Relaxed crystal structures

Ni7Fe2Si3O16 (R3m), relaxed in r2SCAN:
{"group": "R3m", "cell": {"a": 5.737, "c": 28.099}, "sites": [["Fe", "3a", 0, 0, 0], ["Fe", "3a", 0, 0, 0.6836], ["Ni", "3a", 0, 0, 0.4976], ["Ni", "9b", 0.166, 0.834, 0.0825], ["Ni", "9b", 0.8338, 0.1662, 0.9129], ["Si", "3a", 0, 0, 0.311], ["Si", "3a", 0, 0, 0.1852], ["Si", "3a", 0, 0, 0.8102], ["O", "3a", 0, 0, 0.6173], ["O", "3a", 0, 0, 0.3698], ["O", "3a", 0, 0, 0.1266], ["O", "3a", 0, 0, 0.8694], ["O", "9b", 0.8411, 0.1589, 0.0405], ["O", "9b", 0.1751, 0.8249, 0.9579], ["O", "9b", 0.8243, 0.1757, 0.5379], ["O", "9b", 0.1755, 0.8245, 0.4576]]}

Fe9Si3O16 (R3m), relaxed in r2SCAN:
{"group": "R3m", "cell": {"a": 5.814, "c": 28.517}, "sites": [["Fe", "3a", 0, 0, 0], ["Fe", "3a", 0, 0, 0.6873], ["Fe", "3a", 0, 0, 0.5072], ["Fe", "9b", 0.1776, 0.8224, 0.0841], ["Fe", "9b", 0.8303, 0.1697, 0.9139], ["Si", "3a", 0, 0, 0.31], ["Si", "3a", 0, 0, 0.1852], ["Si", "3a", 0, 0, 0.8127], ["O", "3a", 0, 0, 0.6208], ["O", "3a", 0, 0, 0.3673], ["O", "3a", 0, 0, 0.1283], ["O", "3a", 0, 0, 0.8712], ["O", "9b", 0.8406, 0.1594, 0.0432], ["O", "9b", 0.1772, 0.8228, 0.9582], ["O", "9b", 0.8182, 0.1818, 0.5396], ["O", "9b", 0.1779, 0.8221, 0.4615]]}

Co7Fe2Si3O16 (R3m), relaxed in r2SCAN:
{"group": "R3m", "cell": {"a": 5.783, "c": 28.332}, "sites": [["Fe", "3a", 0, 0, 0], ["Fe", "3a", 0, 0, 0.6851], ["Co", "3a", 0, 0, 0.4986], ["Co", "9b", 0.1661, 0.8339, 0.0833], ["Co", "9b", 0.8338, 0.1662, 0.9141], ["Si", "3a", 0, 0, 0.3121], ["Si", "3a", 0, 0, 0.1861], ["Si", "3a", 0, 0, 0.8113], ["O", "3a", 0, 0, 0.6187], ["O", "3a", 0, 0, 0.3703], ["O", "3a", 0, 0, 0.128], ["O", "3a", 0, 0, 0.8706], ["O", "9b", 0.8413, 0.1587, 0.0408], ["O", "9b", 0.1764, 0.8236, 0.9593], ["O", "9b", 0.8227, 0.1773, 0.5384], ["O", "9b", 0.1776, 0.8224, 0.4589]]}

Ni4Mn3Fe2Si3O16 (R3m), relaxed in r2SCAN:
{"group": "R3m", "cell": {"a": 5.789, "c": 28.71}, "sites": [["Fe", "3a", 0, 0, 0], ["Fe", "3a", 0, 0, 0.6834], ["Ni", "3a", 0, 0, 0.5018], ["Mn", "9b", 0.1678, 0.8322, 0.0849], ["Ni", "9b", 0.8333, 0.1667, 0.9154], ["Si", "3a", 0, 0, 0.3111], ["Si", "3a", 0, 0, 0.189], ["Si", "3a", 0, 0, 0.8159], ["O", "3a", 0, 0, 0.6183], ["O", "3a", 0, 0, 0.3684], ["O", "3a", 0, 0, 0.132], ["O", "3a", 0, 0, 0.8736], ["O", "9b", 0.8411, 0.1589, 0.0401], ["O", "9b", 0.1755, 0.8245, 0.9587], ["O", "9b", 0.8241, 0.1759, 0.541], ["O", "9b", 0.1782, 0.8218, 0.4629]]}

Ni6MnFe2Si3O16 (R3m), relaxed in r2SCAN:
{"group": "R3m", "cell": {"a": 5.786, "c": 28.017}, "sites": [["Fe", "3a", 0, 0, 0], ["Fe", "3a", 0, 0, 0.6844], ["Mn", "3a", 0, 0, 0.4977], ["Ni", "9b", 0.1651, 0.8349, 0.0824], ["Ni", "9b", 0.8341, 0.1659, 0.9135], ["Si", "3a", 0, 0, 0.3111], ["Si", "3a", 0, 0, 0.1867], ["Si", "3a", 0, 0, 0.8092], ["O", "3a", 0, 0, 0.6177], ["O", "3a", 0, 0, 0.3701], ["O", "3a", 0, 0, 0.1276], ["O", "3a", 0, 0, 0.8689], ["O", "9b", 0.8416, 0.1584, 0.0403], ["O", "9b", 0.1754, 0.8246, 0.9583], ["O", "9b", 0.8216, 0.1784, 0.5398], ["O", "9b", 0.1784, 0.8216, 0.4561]]}

Ni6MnFe2Si3O16 (R3m), relaxed in HSE06:
{"group": "R3m", "cell": {"a": 5.787, "c": 28.156}, "sites": [["Fe", "3a", 0, 0, 0], ["Fe", "3a", 0, 0, 0.6839], ["Mn", "3a", 0, 0, 0.4977], ["Ni", "9b", 0.1651, 0.8349, 0.0824], ["Ni", "9b", 0.8339, 0.1661, 0.913], ["Si", "3a", 0, 0, 0.3111], ["Si", "3a", 0, 0, 0.1864], ["Si", "3a", 0, 0, 0.8092], ["O", "3a", 0, 0, 0.6175], ["O", "3a", 0, 0, 0.3697], ["O", "3a", 0, 0, 0.1277], ["O", "3a", 0, 0, 0.8686], ["O", "9b", 0.8421, 0.1579, 0.0399], ["O", "9b", 0.1751, 0.8249, 0.9584], ["O", "9b", 0.8213, 0.1787, 0.5396], ["O", "9b", 0.1786, 0.8214, 0.456]]}

Ni16CoFe6Si7O40 (Imm2), relaxed in r2SCAN:
{"group": "Imm2", "cell": {"a": 5.754, "b": 28.755, "c": 8.14}, "sites": [["Co", "2b", 0, 0.5, 0.2589], ["Fe", "4d", 0, 0.198, -0.0013], ["Fe", "4d", 0, 0.0496, 0.6234], ["Fe", "4d", 0, 0.2522, 0.6322], ["Ni", "4d", 0, 0.149, 0.6232], ["Ni", "4d", 0, 0.3509, 0.6304], ["Ni", "4d", 0, 0.4494, 0.625], ["Ni", "4c", 0.2465, 0, 0.3675], ["Ni", "8e", 0.2511, 0.1001, 0.8759], ["Ni", "8e", 0.252, 0.1986, 0.3796], ["Si", "2a", 0, 0, -0.0012], ["Si", "4d", 0, 0.4016, -0.0014], ["Si", "4d", 0, 0.101, 0.2488], ["Si", "4d", 0, 0.2996, 0.2541], ["O", "4d", 0, 0.0465, 0.8768], ["O", "4c", 0.236, 0, 0.1151], ["O", "4d", 0, 0.1463, 0.8625], ["O", "4d", 0, 0.2526, 0.8731], ["O", "8e", 0.2608, 0.1997, 0.1343], ["O", "4d", 0, 0.3538, 0.8867], ["O", "4d", 0, 0.4484, 0.8807], ["O", "8e", 0.2368, 0.4014, 0.1158], ["O", "4d", 0, 0.0536, 0.3658], ["O", "4d", 0, 0.1476, 0.3709], ["O", "8e", 0.2349, 0.1009, 0.1331], ["O", "4d", 0, 0.2523, 0.3735], ["O", "4d", 0, 0.3462, 0.3709], ["O", "8e", 0.2379, 0.2991, 0.1364], ["O", "4d", 0, 0.4452, 0.3865], ["O", "4c", 0.2322, 0, 0.6133]]}

Ni10Co7Fe6Si7O40 (Cm), relaxed in r2SCAN:
{"group": "Cm", "cell": {"a": 29.961, "b": 5.752, "c": 8.165, "beta": 105.76}, "sites": [["Fe", "2a", 0.5, 0, 0.753], ["Fe", "2a", 0.1985, 0, 0.1913], ["Fe", "2a", 0.8021, 0, 0.7945], ["Fe", "2a", 0.0482, 0, 0.6698], ["Fe", "2a", 0.2516, 0, 0.873], ["Fe", "2a", 0.7492, 0, 0.3702], ["Co", "2a", 0.9497, 0, 0.5665], ["Co", "2a", 0.3513, 0, 0.9805], ["Co", "2a", 0.649, 0, 0.2788], ["Co", "4b", 0.1988, 0.2526, 0.5744], ["Co", "4b", 0.8019, 0.252, 0.1776], ["Ni", "2a", 0.1486, 0, 0.7687], ["Ni", "2a", 0.852, 0, 0.4714], ["Ni", "2a", 0.4497, 0, 0.0733], ["Ni", "2a", 0.5506, 0, 0.1742], ["Ni", "4b", -0.0001, 0.2466, 0.3663], ["Ni", "4b", 0.0997, 0.2505, 0.973], ["Ni", "4b", 0.9008, 0.2501, 0.773], ["Si", "2a", -0.0004, 0, 0.9975], ["Si", "2a", 0.4022, 0, 0.401], ["Si", "2a", 0.5977, 0, 0.5959], ["Si", "2a", 0.1003, 0, 0.3464], ["Si", "2a", 0.9003, 0, 0.1447], ["Si", "2a", 0.3009, 0, 0.5508], ["Si", "2a", 0.6994, 0, 0.9492], ["O", "2a", 0.0464, 0, 0.922], ["O", "2a", 0.9534, 0, 0.8336], ["O", "4b", 0.0005, 0.2374, 0.1147], ["O", "2a", 0.146, 0, 0.0053], ["O", "2a", 0.8542, 0, 0.713], ["O", "2a", 0.2529, 0, 0.1205], ["O", "2a", 0.7475, 0, 0.6149], ["O", "4b", 0.2002, 0.2607, 0.3292], ["O", "4b", 0.7999, 0.2602, 0.9289], ["O", "2a", 0.3552, 0, 0.2403], ["O", "2a", 0.6449, 0, 0.5317], ["O", "2a", 0.4489, 0, 0.328], ["O", "2a", 0.5514, 0, 0.4302], ["O", "4b", 0.4015, 0.2354, 0.5168], ["O", "4b", 0.598, 0.2378, 0.7128], ["O", "2a", 0.0535, 0, 0.4178], ["O", "2a", 0.9476, 0, 0.3056], ["O", "2a", 0.1472, 0, 0.5133], ["O", "2a", 0.8533, 0, 0.2183], ["O", "4b", 0.1005, 0.2339, 0.23], ["O", "4b", 0.8997, 0.235, 0.0282], ["O", "2a", 0.2539, 0, 0.6223], ["O", "2a", 0.7462, 0, 0.1144], ["O", "2a", 0.3474, 0, 0.7118], ["O", "2a", 0.6526, 0, 0.0166], ["O", "4b", 0.2996, 0.2377, 0.4318], ["O", "4b", 0.7004, 0.2381, 0.8329], ["O", "2a", 0.4472, 0, 0.8304], ["O", "2a", 0.5534, 0, 0.9364], ["O", "4b", 0.001, 0.2387, 0.6144]]}

Ni14Mn3Fe6Si7O40 (Cm), relaxed in r2SCAN:
{"group": "Cm", "cell": {"a": 29.947, "b": 5.764, "c": 8.199, "beta": 105.82}, "sites": [["Fe", "2a", 0.5, 0, 0.753], ["Fe", "2a", 0.1987, 0, 0.1909], ["Fe", "2a", 0.801, 0, 0.7924], ["Fe", "2a", 0.0494, 0, 0.6699], ["Fe", "2a", 0.2507, 0, 0.8759], ["Fe", "2a", 0.7487, 0, 0.3738], ["Mn", "2a", 0.9497, 0, 0.5691], ["Mn", "2a", 0.3511, 0, 0.9735], ["Mn", "2a", 0.6481, 0, 0.2715], ["Ni", "4b", 0.1983, 0.2516, 0.5716], ["Ni", "4b", 0.8013, 0.2514, 0.1741], ["Ni", "2a", 0.1486, 0, 0.7675], ["Ni", "2a", 0.8509, 0, 0.4688], ["Ni", "2a", 0.4497, 0, 0.0724], ["Ni", "2a", 0.5501, 0, 0.1737], ["Ni", "4b", -0.0003, 0.2477, 0.3663], ["Ni", "4b", 0.0995, 0.2496, 0.971], ["Ni", "4b", 0.9001, 0.2501, 0.771], ["Si", "2a", -0.0003, 0, 0.9996], ["Si", "2a", 0.401, 0, 0.3987], ["Si", "2a", 0.5982, 0, 0.5966], ["Si", "2a", 0.0998, 0, 0.347], ["Si", "2a", 0.8998, 0, 0.1441], ["Si", "2a", 0.2992, 0, 0.5436], ["Si", "2a", 0.7002, 0, 0.945], ["O", "2a", 0.0459, 0, 0.9229], ["O", "2a", 0.953, 0, 0.8371], ["O", "4b", 0.0002, 0.2381, 0.1153], ["O", "2a", 0.1458, 0, 0.0035], ["O", "2a", 0.8537, 0, 0.7107], ["O", "2a", 0.2528, 0, 0.1179], ["O", "2a", 0.7467, 0, 0.6118], ["O", "4b", 0.2001, 0.2593, 0.3278], ["O", "4b", 0.7996, 0.2597, 0.9268], ["O", "2a", 0.3534, 0, 0.2407], ["O", "2a", 0.646, 0, 0.5351], ["O", "2a", 0.4477, 0, 0.3258], ["O", "2a", 0.5518, 0, 0.4305], ["O", "4b", 0.4009, 0.2352, 0.5147], ["O", "4b", 0.5981, 0.2368, 0.7125], ["O", "2a", 0.0528, 0, 0.4171], ["O", "2a", 0.9473, 0, 0.3027], ["O", "2a", 0.1467, 0, 0.5126], ["O", "2a", 0.853, 0, 0.2175], ["O", "4b", 0.0995, 0.2317, 0.2293], ["O", "4b", 0.8994, 0.2339, 0.0275], ["O", "2a", 0.2524, 0, 0.6177], ["O", "2a", 0.747, 0, 0.1123], ["O", "2a", 0.3462, 0, 0.7032], ["O", "2a", 0.6531, 0, 0.0105], ["O", "4b", 0.2987, 0.2386, 0.4269], ["O", "4b", 0.7006, 0.2386, 0.8293], ["O", "2a", 0.4462, 0, 0.8293], ["O", "2a", 0.5534, 0, 0.9372], ["O", "4b", 0.0005, 0.2396, 0.6132]]}

Ni10Co7Fe6Si7O40 (Pm), relaxed in r2SCAN:
{"group": "Pm", "cell": {"a": 14.483, "b": 5.752, "c": 8.147, "beta": 89.97}, "sites": [["Fe", "1b", 0.2, 0.5, 0.5], ["Fe", "1a", 0.4017, 0, 0.0043], ["Fe", "1b", 0.4005, 0.5, 0.7532], ["Fe", "2c", 0.4098, 0.2502, 0.3802], ["Fe", "1b", 0.3015, 0.5, 0.1282], ["Co", "2c", 0.1994, 0.2444, 0.8785], ["Co", "1a", 0.1033, 0, 0.6346], ["Co", "1a", 0.3032, 0, 0.6212], ["Co", "1a", 0.5098, 0, 0.655], ["Co", "1b", 0.1006, 0.5, 0.1229], ["Co", "1b", 0.5105, 0.5, 0.1004], ["Ni", "2c", 0.0024, 0.2494, 0.3746], ["Ni", "2c", 0.6127, 0.2499, 0.3774], ["Ni", "2c", 0.8072, 0.2505, 0.8766], ["Ni", "1a", 0.71, 0, 0.6256], ["Ni", "1a", 0.9056, 0, 0.6259], ["Ni", "1b", 0.7098, 0.5, 0.129], ["Ni", "1b", 0.9038, 0.5, 0.127], ["Si", "1a", -0.0008, 0, 0.004], ["Si", "1b", 0.0023, 0.5, 0.7499], ["Si", "1a", 0.2021, 0, 0.2554], ["Si", "1a", 0.6158, 0, 0.0092], ["Si", "1b", 0.6153, 0.5, 0.7452], ["Si", "1b", 0.8077, 0.5, 0.5019], ["Si", "1a", 0.8076, 0, 0.2527], ["O", "1a", 0.0929, 0, 0.8902], ["O", "1a", 0.908, 0, 0.8808], ["O", "2c", -0.0003, 0.2356, 0.12], ["O", "1b", 0.0956, 0.5, 0.8694], ["O", "1b", 0.9097, 0.5, 0.8698], ["O", "2c", 0.0039, 0.2645, 0.6322], ["O", "1b", 0.0962, 0.5, 0.3647], ["O", "1b", 0.3113, 0.5, 0.3756], ["O", "2c", 0.2033, 0.2396, 0.6337], ["O", "1a", 0.109, 0, 0.3712], ["O", "1a", 0.2997, 0, 0.3621], ["O", "2c", 0.2038, 0.2366, 0.1394], ["O", "1a", 0.2976, 0, 0.8766], ["O", "1a", 0.5202, 0, 0.8995], ["O", "2c", 0.4043, 0.2649, 0.1333], ["O", "1b", 0.2973, 0.5, 0.8899], ["O", "1b", 0.5198, 0.5, 0.8556], ["O", "2c", 0.4048, 0.2395, 0.6216], ["O", "1a", 0.5084, 0, 0.3965], ["O", "1b", 0.5104, 0.5, 0.3573], ["O", "1a", 0.7054, 0, 0.8828], ["O", "2c", 0.6133, 0.2368, 0.1237], ["O", "1b", 0.7051, 0.5, 0.8711], ["O", "2c", 0.613, 0.2627, 0.6311], ["O", "1b", 0.7148, 0.5, 0.3829], ["O", "1b", 0.8998, 0.5, 0.3817], ["O", "2c", 0.8078, 0.2642, 0.6204], ["O", "1a", 0.715, 0, 0.3724], ["O", "1a", 0.9004, 0, 0.3723], ["O", "2c", 0.807, 0.235, 0.1337]]}

Ni10Co7Fe6Si7O40 (P1), relaxed in r2SCAN:
{"group": "P1", "cell": {"a": 5.754, "b": 15.372, "c": 8.171, "alpha": 74.46, "beta": 90, "gamma": 79.22}, "sites": [["Fe", "1a", 0.298, 0.404, 0.298], ["Fe", "1a", 0.799, 0.4067, 0.0464], ["Fe", "1a", 0.7011, 0.6005, 0.7021], ["Fe", "1a", 0.0553, 0.3967, 0.677], ["Fe", "1a", 0.5585, 0.3979, 0.6736], ["Fe", "1a", 0.9529, 0.6091, 0.0689], ["Co", "1a", 0.4462, 0.6068, 0.0718], ["Co", "1a", 0.8511, 0.2968, 0.4498], ["Co", "1a", 0.3531, 0.2983, 0.0023], ["Co", "1a", 0.7506, 0.5013, 0.3774], ["Co", "1a", 0.2518, 0.504, 0.8691], ["Co", "1a", 0.6501, 0.7072, 0.2991], ["Co", "1a", 0.1501, 0.7055, 0.7503], ["Ni", "1a", 0.2508, 0.001, 0.375], ["Ni", "1a", 0.7532, 0.0009, 0.3751], ["Ni", "1a", 0.1551, 0.1957, 0.7772], ["Ni", "1a", 0.6543, 0.1957, 0.7773], ["Ni", "1a", 0.8467, 0.8087, 0.9712], ["Ni", "1a", 0.3496, 0.8069, 0.9721], ["Ni", "1a", 0.9532, 0.0986, 0.5775], ["Ni", "1a", 0.4533, 0.0988, 0.0747], ["Ni", "1a", 0.5496, 0.9051, 0.1711], ["Ni", "1a", 0.0508, 0.9043, 0.6757], ["Si", "1a", 0.0017, 0.0018, -0.0008], ["Si", "1a", 0.5014, 0.0019, 0.7498], ["Si", "1a", 0.4062, 0.1918, 0.4105], ["Si", "1a", 0.9064, 0.1927, 0.1465], ["Si", "1a", 0.2039, 0.6026, 0.4396], ["Si", "1a", 0.5969, 0.8119, 0.6008], ["Si", "1a", 0.0986, 0.8084, 0.3366], ["O", "1a", 0.9554, 0.0943, 0.8332], ["O", "1a", 0.0479, 0.9103, 0.9251], ["O", "1a", 0.2362, 0.0017, 0.1188], ["O", "1a", 0.7671, 0.0017, 0.1186], ["O", "1a", 0.4554, 0.0942, 0.8231], ["O", "1a", 0.5464, 0.9102, 0.9158], ["O", "1a", 0.2664, 0.0017, 0.6308], ["O", "1a", 0.7369, 0.0016, 0.631], ["O", "1a", 0.4512, 0.1022, 0.3298], ["O", "1a", 0.951, 0.1028, 0.3177], ["O", "1a", 0.1685, 0.1947, 0.5239], ["O", "1a", 0.6412, 0.1942, 0.5243], ["O", "1a", 0.1421, 0.1949, 0.0308], ["O", "1a", 0.6682, 0.1951, 0.0309], ["O", "1a", 0.3594, 0.2863, 0.2518], ["O", "1a", 0.8595, 0.2876, 0.2089], ["O", "1a", 0.3531, 0.3002, 0.7445], ["O", "1a", 0.8535, 0.2977, 0.7074], ["O", "1a", 0.0412, 0.3998, 0.4324], ["O", "1a", 0.5612, 0.3993, 0.4309], ["O", "1a", 0.0617, 0.4028, 0.9155], ["O", "1a", 0.5402, 0.4025, 0.9158], ["O", "1a", 0.243, 0.5094, 0.1196], ["O", "1a", 0.7533, 0.5104, 0.1268], ["O", "1a", 0.7586, 0.4935, 0.6292], ["O", "1a", 0.9598, 0.6041, 0.8295], ["O", "1a", 0.4374, 0.6043, 0.8263], ["O", "1a", 0.2488, 0.5115, 0.6048], ["O", "1a", 0.9661, 0.6036, 0.3298], ["O", "1a", 0.4442, 0.6033, 0.3331], ["O", "1a", 0.6453, 0.7177, 0.5365], ["O", "1a", 0.1512, 0.7049, 0.4871], ["O", "1a", 0.6531, 0.7064, 0.0492], ["O", "1a", 0.1423, 0.7098, 0.0011], ["O", "1a", 0.5516, 0.9014, 0.4301], ["O", "1a", 0.8355, 0.8086, 0.7155], ["O", "1a", 0.3617, 0.808, 0.7161], ["O", "1a", 0.0555, 0.8948, 0.4236], ["O", "1a", 0.861, 0.8087, 0.2261], ["O", "1a", 0.3357, 0.8083, 0.2256]]}
